Relaxed structures from a DFT study of CH3NH adsorbed on Ru(0001)

They can include metastable forms and reference structures, such as a clean host or a free molecule. Learned potentials proposed many of the starting structures, and made any amorphous part.

A slab (CH4NRu64), relaxed in rev-vdW-DF2 with the first 32 atoms held:
70
Lattice="10.8425 0 0 -5.4212 9.3898 0 0 0 22.5" pbc="T T F"
Ru 0 1.565 6
Ru 2.711 1.565 6
Ru 5.421 1.565 6
Ru 8.132 1.565 6
Ru -1.355 3.912 6
Ru 1.355 3.912 6
Ru 4.066 3.912 6
Ru 6.777 3.912 6
Ru -2.711 6.26 6
Ru 0 6.26 6
Ru 2.711 6.26 6
Ru 5.421 6.26 6
Ru -4.066 8.607 6
Ru -1.355 8.607 6
Ru 1.355 8.607 6
Ru 4.066 8.607 6
Ru 1.355 0.783 8.138
Ru 4.066 0.783 8.138
Ru 6.777 0.783 8.138
Ru 9.487 0.783 8.138
Ru 0 3.13 8.138
Ru 2.711 3.13 8.138
Ru 5.421 3.13 8.138
Ru 8.132 3.13 8.138
Ru -1.355 5.477 8.138
Ru 1.355 5.477 8.138
Ru 4.066 5.477 8.138
Ru 6.777 5.477 8.138
Ru -2.711 7.825 8.138
Ru 0 7.825 8.138
Ru 2.711 7.825 8.138
Ru 5.421 7.825 8.138
Ru -0.004 1.558 10.264
Ru 2.711 1.561 10.267
Ru 5.428 1.561 10.267
Ru 8.14 1.562 10.269
Ru -1.348 3.897 10.267
Ru 1.354 3.913 10.261
Ru 4.07 3.915 10.266
Ru 6.786 3.909 10.269
Ru -2.717 6.264 10.275
Ru 0.017 6.261 10.267
Ru 2.714 6.266 10.264
Ru 5.428 6.253 10.27
Ru -4.057 8.605 10.27
Ru -1.348 8.601 10.269
Ru 1.361 8.602 10.269
Ru 4.071 8.605 10.275
Ru 1.359 0.777 12.327
Ru 4.072 0.775 12.331
Ru 6.774 0.784 12.335
Ru 9.487 0.784 12.334
Ru 2.76 3.102 12.308
Ru 5.43 3.129 12.331
Ru 8.116 3.116 12.331
Ru -1.396 5.501 12.313
Ru 4.073 5.477 12.327
Ru 6.757 5.474 12.332
Ru -2.718 7.844 12.332
Ru 0.004 7.846 12.331
Ru 2.709 7.824 12.334
Ru 5.424 7.824 12.332
Ru 0.022 3.171 12.398
Ru 1.33 5.438 12.398
N 0.627 4.333 14.064
H -1.184 5.377 14.535
H 1.398 3.888 14.574
C -0.324 4.88 15.041
H -0.748 4.08 15.67
H 0.156 5.646 15.673

A slab (CH4NRu64), relaxed in rev-vdW-DF2 with the first 32 atoms held:
70
Lattice="10.8425 0 0 -5.4212 9.3898 0 0 0 22.5" pbc="T T F"
Ru 0 1.565 6
Ru 2.711 1.565 6
Ru 5.421 1.565 6
Ru 8.132 1.565 6
Ru -1.355 3.912 6
Ru 1.355 3.912 6
Ru 4.066 3.912 6
Ru 6.777 3.912 6
Ru -2.711 6.26 6
Ru 0 6.26 6
Ru 2.711 6.26 6
Ru 5.421 6.26 6
Ru -4.066 8.607 6
Ru -1.355 8.607 6
Ru 1.355 8.607 6
Ru 4.066 8.607 6
Ru 1.355 0.783 8.138
Ru 4.066 0.783 8.138
Ru 6.777 0.783 8.138
Ru 9.487 0.783 8.138
Ru 0 3.13 8.138
Ru 2.711 3.13 8.138
Ru 5.421 3.13 8.138
Ru 8.132 3.13 8.138
Ru -1.355 5.477 8.138
Ru 1.355 5.477 8.138
Ru 4.066 5.477 8.138
Ru 6.777 5.477 8.138
Ru -2.711 7.825 8.138
Ru 0 7.825 8.138
Ru 2.711 7.825 8.138
Ru 5.421 7.825 8.138
Ru 0.012 1.557 10.271
Ru 2.724 1.56 10.264
Ru 5.427 1.561 10.268
Ru 8.138 1.561 10.266
Ru -1.35 3.913 10.271
Ru 1.369 3.913 10.259
Ru 4.071 3.9 10.265
Ru 6.783 3.909 10.27
Ru -2.701 6.253 10.269
Ru 0.01 6.264 10.261
Ru 2.707 6.26 10.267
Ru 5.439 6.262 10.269
Ru -4.059 8.609 10.267
Ru -1.346 8.604 10.275
Ru 1.362 8.602 10.267
Ru 4.072 8.602 10.27
Ru 1.361 0.765 12.328
Ru 4.073 0.785 12.332
Ru 6.779 0.782 12.336
Ru 9.481 0.771 12.328
Ru -0.039 3.1 12.323
Ru 5.436 3.126 12.332
Ru 8.121 3.125 12.329
Ru -1.361 5.485 12.326
Ru 4.119 5.508 12.298
Ru 6.794 5.476 12.333
Ru -2.705 7.825 12.331
Ru 0.007 7.824 12.332
Ru 2.718 7.835 12.334
Ru 5.432 7.834 12.331
Ru 2.699 3.168 12.397
Ru 1.381 5.441 12.397
N 2.046 4.307 14.06
H 0.245 3.263 14.557
H 2.818 4.756 14.566
C 1.105 3.766 15.053
H 1.595 3.009 15.687
H 0.687 4.573 15.678

A slab (CH4NRu64), relaxed in rev-vdW-DF2 with the first 32 atoms held:
70
Lattice="10.8425 0 0 -5.4212 9.3898 0 0 0 22.5" pbc="T T F"
Ru 0 1.565 6
Ru 2.711 1.565 6
Ru 5.421 1.565 6
Ru 8.132 1.565 6
Ru -1.355 3.912 6
Ru 1.355 3.912 6
Ru 4.066 3.912 6
Ru 6.777 3.912 6
Ru -2.711 6.26 6
Ru 0 6.26 6
Ru 2.711 6.26 6
Ru 5.421 6.26 6
Ru -4.066 8.607 6
Ru -1.355 8.607 6
Ru 1.355 8.607 6
Ru 4.066 8.607 6
Ru 1.355 0.783 8.138
Ru 4.066 0.783 8.138
Ru 6.777 0.783 8.138
Ru 9.487 0.783 8.138
Ru 0 3.13 8.138
Ru 2.711 3.13 8.138
Ru 5.421 3.13 8.138
Ru 8.132 3.13 8.138
Ru -1.355 5.477 8.138
Ru 1.355 5.477 8.138
Ru 4.066 5.477 8.138
Ru 6.777 5.477 8.138
Ru -2.711 7.825 8.138
Ru 0 7.825 8.138
Ru 2.711 7.825 8.138
Ru 5.421 7.825 8.138
Ru 0.017 1.566 10.267
Ru 2.714 1.571 10.264
Ru 5.428 1.558 10.27
Ru 8.125 1.569 10.275
Ru -1.348 3.906 10.269
Ru 1.362 3.907 10.269
Ru 4.071 3.91 10.275
Ru 6.786 3.91 10.27
Ru -2.711 6.255 10.266
Ru 0.006 6.256 10.267
Ru 2.719 6.257 10.269
Ru 5.418 6.253 10.264
Ru -4.067 8.608 10.261
Ru -1.351 8.61 10.267
Ru 1.365 8.604 10.269
Ru 4.074 8.592 10.267
Ru 4.073 0.782 12.327
Ru 6.756 0.779 12.332
Ru 9.447 0.806 12.313
Ru 2.709 3.129 12.334
Ru 5.424 3.128 12.332
Ru 8.124 3.149 12.332
Ru 0.004 3.151 12.331
Ru -1.35 5.47 12.331
Ru 1.352 5.479 12.335
Ru 4.066 5.479 12.334
Ru 6.78 5.472 12.327
Ru -2.662 7.797 12.308
Ru 0.009 7.824 12.331
Ru 2.695 7.811 12.331
Ru 1.33 0.743 12.398
Ru 5.443 7.866 12.398
N -4.795 9.028 14.064
H 9.658 0.683 14.539
H -4.024 8.583 14.573
C 10.52 0.186 15.042
H 0.158 0.952 15.672
H 4.677 8.776 15.673
